Relaxed structures from a DFT study of F at the Σ3 (112)[1-10] symmetric tilt grain boundary (coherent twin) in bcc Mo

They can include metastable forms and reference structures, such as a clean host or a free molecule. Learned potentials proposed many of the starting structures, and made any amorphous part.

A bicrystal and its third vector (FMo120), relaxed in r2SCAN:
121
Lattice="8.9117 0 0 4.4559 8.186 -0.0001 0 -0.0004 25.9646" pbc="T T T"
Mo 2.22 0.463 0.001
Mo 6.68 0.465 0.001
Mo 2.222 3.192 0.001
Mo 6.679 3.193 0.001
Mo 6.677 5.921 0.001
Mo 11.137 5.921 0.001
Mo 4.45 2.264 1.362
Mo 8.906 2.269 1.368
Mo 4.451 4.995 1.36
Mo 8.906 4.995 1.36
Mo 4.451 7.725 1.362
Mo 8.907 7.723 1.364
Mo 2.223 1.368 2.615
Mo 6.678 1.369 2.615
Mo 6.676 4.097 2.614
Mo 11.137 4.098 2.615
Mo 6.678 6.826 2.616
Mo 11.134 6.826 2.615
Mo 4.45 0.445 3.898
Mo 8.906 0.444 3.901
Mo 4.45 3.173 3.901
Mo 8.907 3.171 3.896
Mo 4.451 5.905 3.902
Mo 8.906 5.899 3.898
Mo 2.222 2.262 5.18
Mo 6.678 2.262 5.18
Mo 6.681 4.991 5.178
Mo 11.132 4.991 5.178
Mo 6.679 7.722 5.18
Mo 11.134 7.722 5.18
Mo 4.45 1.359 6.473
Mo 8.907 1.358 6.47
Mo 4.45 4.086 6.466
Mo 8.907 4.084 6.472
Mo 4.451 6.814 6.466
Mo 8.907 6.822 6.466
Mo 2.222 0.449 7.766
Mo 6.68 0.45 7.767
Mo 2.221 3.179 7.765
Mo 6.678 3.18 7.765
Mo 6.675 5.91 7.759
Mo 11.139 5.91 7.76
Mo 4.452 2.272 9.044
Mo 4.446 4.998 9.047
Mo 8.906 5.021 9.003
Mo 4.451 7.719 9.042
Mo 8.907 7.732 9.046
Mo 8.907 2.268 9.061
Mo 2.229 1.346 10.336
Mo 6.68 1.35 10.346
Mo 6.683 4.087 10.326
Mo 11.132 4.083 10.332
Mo 6.696 6.797 10.335
Mo 11.116 6.792 10.33
Mo 8.885 0.295 11.521
Mo 8.893 3.335 11.483
Mo 4.459 0.45 11.59
Mo 4.463 3.172 11.608
Mo 4.449 5.901 11.601
Mo 8.906 5.92 11.59
F 9.166 1.905 12.983
Mo 2.416 2.268 12.983
Mo 6.567 2.288 12.983
Mo 6.667 4.985 12.983
Mo 11.147 4.998 12.983
Mo 6.73 7.667 12.983
Mo 11.093 7.717 12.983
Mo 8.885 0.295 14.445
Mo 4.459 0.45 14.376
Mo 4.463 3.172 14.358
Mo 4.449 5.9 14.365
Mo 8.906 5.92 14.376
Mo 8.893 3.335 14.484
Mo 2.229 1.345 15.63
Mo 6.68 1.349 15.621
Mo 6.683 4.087 15.64
Mo 11.132 4.083 15.635
Mo 6.696 6.796 15.632
Mo 11.116 6.792 15.636
Mo 4.452 2.272 16.922
Mo 8.907 2.268 16.906
Mo 4.446 4.998 16.919
Mo 4.451 7.719 16.924
Mo 8.907 7.732 16.92
Mo 8.906 5.021 16.964
Mo 2.222 0.448 18.201
Mo 6.68 0.449 18.199
Mo 2.221 3.179 18.201
Mo 6.678 3.18 18.202
Mo 6.675 5.909 18.208
Mo 11.139 5.909 18.207
Mo 4.45 1.359 19.494
Mo 8.907 1.357 19.496
Mo 4.45 4.085 19.5
Mo 8.907 4.084 19.495
Mo 4.451 6.813 19.501
Mo 8.907 6.822 19.501
Mo 2.222 2.262 20.787
Mo 6.678 2.262 20.787
Mo 6.681 4.99 20.788
Mo 11.132 4.99 20.789
Mo 6.679 7.721 20.786
Mo 11.134 7.722 20.787
Mo 4.45 0.444 22.069
Mo 8.906 0.443 22.066
Mo 4.45 3.173 22.065
Mo 8.907 3.17 22.071
Mo 4.451 5.904 22.065
Mo 8.906 5.898 22.069
Mo 2.223 1.368 23.352
Mo 6.678 1.368 23.352
Mo 6.676 4.097 23.352
Mo 11.137 4.097 23.352
Mo 6.678 6.826 23.351
Mo 11.134 6.826 23.351
Mo 4.45 2.264 24.604
Mo 8.906 2.268 24.599
Mo 4.451 4.995 24.606
Mo 8.906 4.995 24.606
Mo 4.451 7.724 24.605
Mo 8.907 7.723 24.603

A bicrystal and its third vector (Mo120), relaxed in r2SCAN:
120
Lattice="8.9117 0 0 4.4559 8.186 0 0 0 25.8756" pbc="T T T"
Mo 2.228 0.471 0
Mo 6.684 0.471 0
Mo 2.228 3.2 0
Mo 6.684 3.2 0
Mo 6.684 5.929 0
Mo 11.14 5.929 0
Mo 4.456 2.272 1.363
Mo 8.912 2.272 1.363
Mo 4.456 5.001 1.363
Mo 8.912 5.001 1.363
Mo 4.456 7.73 1.363
Mo 8.912 7.73 1.363
Mo 2.228 1.375 2.613
Mo 6.684 1.375 2.613
Mo 6.684 4.104 2.613
Mo 11.14 4.104 2.613
Mo 6.684 6.833 2.613
Mo 11.14 6.833 2.613
Mo 4.456 0.449 3.898
Mo 8.912 0.449 3.898
Mo 4.456 3.178 3.898
Mo 8.912 3.178 3.898
Mo 4.456 5.906 3.898
Mo 8.912 5.906 3.898
Mo 2.228 2.27 5.177
Mo 6.684 2.27 5.177
Mo 6.684 4.999 5.177
Mo 11.14 4.999 5.177
Mo 6.684 7.728 5.177
Mo 11.14 7.728 5.177
Mo 4.456 1.364 6.469
Mo 8.912 1.364 6.469
Mo 4.456 4.093 6.469
Mo 8.912 4.093 6.469
Mo 4.456 6.822 6.469
Mo 8.912 6.822 6.469
Mo 2.228 0.458 7.761
Mo 6.684 0.458 7.761
Mo 2.228 3.187 7.761
Mo 6.684 3.187 7.761
Mo 6.684 5.916 7.761
Mo 11.14 5.916 7.761
Mo 4.456 2.28 9.04
Mo 8.912 2.28 9.04
Mo 4.456 5.008 9.04
Mo 8.912 5.008 9.04
Mo 4.456 7.737 9.04
Mo 8.912 7.737 9.04
Mo 2.228 1.353 10.325
Mo 6.684 1.353 10.325
Mo 2.228 4.082 10.325
Mo 6.684 4.082 10.325
Mo 6.684 6.811 10.325
Mo 11.14 6.811 10.325
Mo 4.456 0.456 11.575
Mo 8.912 0.456 11.575
Mo 4.456 3.185 11.575
Mo 8.912 3.185 11.575
Mo 4.456 5.914 11.575
Mo 8.912 5.914 11.575
Mo 2.228 2.257 12.938
Mo 6.684 2.257 12.938
Mo 6.684 4.986 12.938
Mo 11.14 4.986 12.938
Mo 6.684 7.714 12.938
Mo 11.14 7.714 12.938
Mo 4.456 0.456 14.301
Mo 8.912 0.456 14.301
Mo 4.456 3.185 14.301
Mo 8.912 3.185 14.301
Mo 4.456 5.914 14.301
Mo 8.912 5.914 14.301
Mo 2.228 1.353 15.551
Mo 6.684 1.353 15.551
Mo 2.228 4.082 15.551
Mo 6.684 4.082 15.551
Mo 6.684 6.811 15.551
Mo 11.14 6.811 15.551
Mo 4.456 2.28 16.835
Mo 8.912 2.28 16.835
Mo 4.456 5.008 16.835
Mo 8.912 5.008 16.835
Mo 4.456 7.737 16.835
Mo 8.912 7.737 16.835
Mo 2.228 0.458 18.114
Mo 6.684 0.458 18.114
Mo 2.228 3.187 18.114
Mo 6.684 3.187 18.114
Mo 6.684 5.916 18.114
Mo 11.14 5.916 18.114
Mo 4.456 1.364 19.407
Mo 8.912 1.364 19.407
Mo 4.456 4.093 19.407
Mo 8.912 4.093 19.407
Mo 4.456 6.822 19.407
Mo 8.912 6.822 19.407
Mo 2.228 2.27 20.699
Mo 6.684 2.27 20.699
Mo 6.684 4.999 20.699
Mo 11.14 4.999 20.699
Mo 6.684 7.728 20.699
Mo 11.14 7.728 20.699
Mo 4.456 0.449 21.978
Mo 8.912 0.449 21.978
Mo 4.456 3.178 21.978
Mo 8.912 3.178 21.978
Mo 4.456 5.906 21.978
Mo 8.912 5.906 21.978
Mo 2.228 1.375 23.263
Mo 6.684 1.375 23.263
Mo 6.684 4.104 23.263
Mo 11.14 4.104 23.263
Mo 6.684 6.833 23.263
Mo 11.14 6.833 23.263
Mo 4.456 2.272 24.513
Mo 8.912 2.272 24.513
Mo 4.456 5.001 24.513
Mo 8.912 5.001 24.513
Mo 4.456 7.73 24.513
Mo 8.912 7.73 24.513

A bicrystal and its third vector (FMo60), relaxed in r2SCAN:
61
Lattice="4.4559 2.7287 0 -4.4559 5.4573 0 0 0 26.0533" pbc="T T T"
Mo -2.224 3.204 0.001
Mo 2.235 3.205 0.001
Mo -2.223 5.935 0.001
Mo 0.004 2.278 1.361
Mo 0.004 5.008 1.356
Mo 0.004 7.736 1.36
Mo 2.231 1.378 2.616
Mo -2.225 4.108 2.613
Mo 2.23 4.11 2.612
Mo 0 0.456 3.897
Mo 0 3.185 3.895
Mo 0.002 5.911 3.898
Mo 2.228 2.272 5.177
Mo -2.229 5 5.179
Mo 2.227 4.999 5.177
Mo 0.001 1.365 6.467
Mo -0.001 4.092 6.467
Mo -0.002 6.826 6.456
Mo -2.229 3.181 7.762
Mo 2.228 3.183 7.764
Mo -2.233 5.907 7.759
Mo 0 5.021 9.008
Mo -0.011 7.718 9.042
Mo -0.001 2.271 9.056
Mo -2.214 4.08 10.339
Mo 2.219 4.072 10.349
Mo -2.233 6.795 10.332
Mo -0.026 3.293 11.474
Mo -0.014 0.333 11.552
Mo 0.009 5.906 11.613
F 0.259 1.938 13.027
Mo 2.425 2.239 13.027
Mo -2.194 4.952 13.027
Mo 2.073 5.024 13.027
Mo 0.009 5.906 14.441
Mo -0.014 0.333 14.503
Mo -0.026 3.293 14.581
Mo -2.214 4.08 15.716
Mo 2.219 4.072 15.706
Mo -2.233 6.795 15.723
Mo -0.001 2.272 16.999
Mo 0 5.021 17.047
Mo -0.011 7.718 17.013
Mo -2.229 3.181 18.293
Mo 2.228 3.183 18.29
Mo -2.233 5.907 18.295
Mo 0.001 1.365 19.587
Mo -0.001 4.092 19.588
Mo -0.002 6.826 19.598
Mo 2.228 2.272 20.877
Mo -2.229 5 20.875
Mo 2.227 4.999 20.877
Mo 0 0.456 22.158
Mo 0 3.185 22.16
Mo 0.002 5.911 22.157
Mo 2.231 1.378 23.439
Mo -2.225 4.108 23.441
Mo 2.23 4.11 23.443
Mo 0.004 2.278 24.693
Mo 0.004 5.008 24.698
Mo 0.004 7.736 24.694

A bicrystal and its third vector (Mo20), relaxed in r2SCAN:
{"group": "Pmma", "cell": {"a": 25.875, "b": 4.456, "c": 2.729}, "sites": [["Mo", "2c", 0, 0, 0.5], ["Mo", "2f", 0.25, 0.5, 0.1732], ["Mo", "4i", 0.0994, 0, 0.164], ["Mo", "4i", 0.1974, 0, 0.8325], ["Mo", "4j", 0.0499, 0.5, 0.8319], ["Mo", "4j", 0.149, 0.5, 0.5032]]}
